Relaxed surfaces of WP4Si2 (P63/mmc)

Miller indices refer to the conventional cell with roughly a = 3.5 Å, c = 25.9 Å. A slab's termination, or an adsorbate's site, needn't be the most stable one. Unless it was free, the lattice is the bulk crystal's, which may come from another functional.

A (0001) slab (8 P, 4 Si and 2 W atoms), relaxed in r2SCAN:
14
Lattice="3.4528 0 0 -1.7264 2.9902 0 0 0 37.108" pbc="T T F"
P 0 1.993 7.388
Si 1.726 0.997 8.397
P 1.726 0.997 10.647
W 0 1.993 12.068
P 1.726 0.997 13.49
Si 1.726 0.997 15.74
P 0 1.993 16.749
P 1.726 0.997 20.359
Si 0 1.993 21.368
P 0 1.993 23.618
W 1.726 0.997 25.04
P 0 1.993 26.461
Si 0 1.993 28.711
P 1.726 0.997 29.72
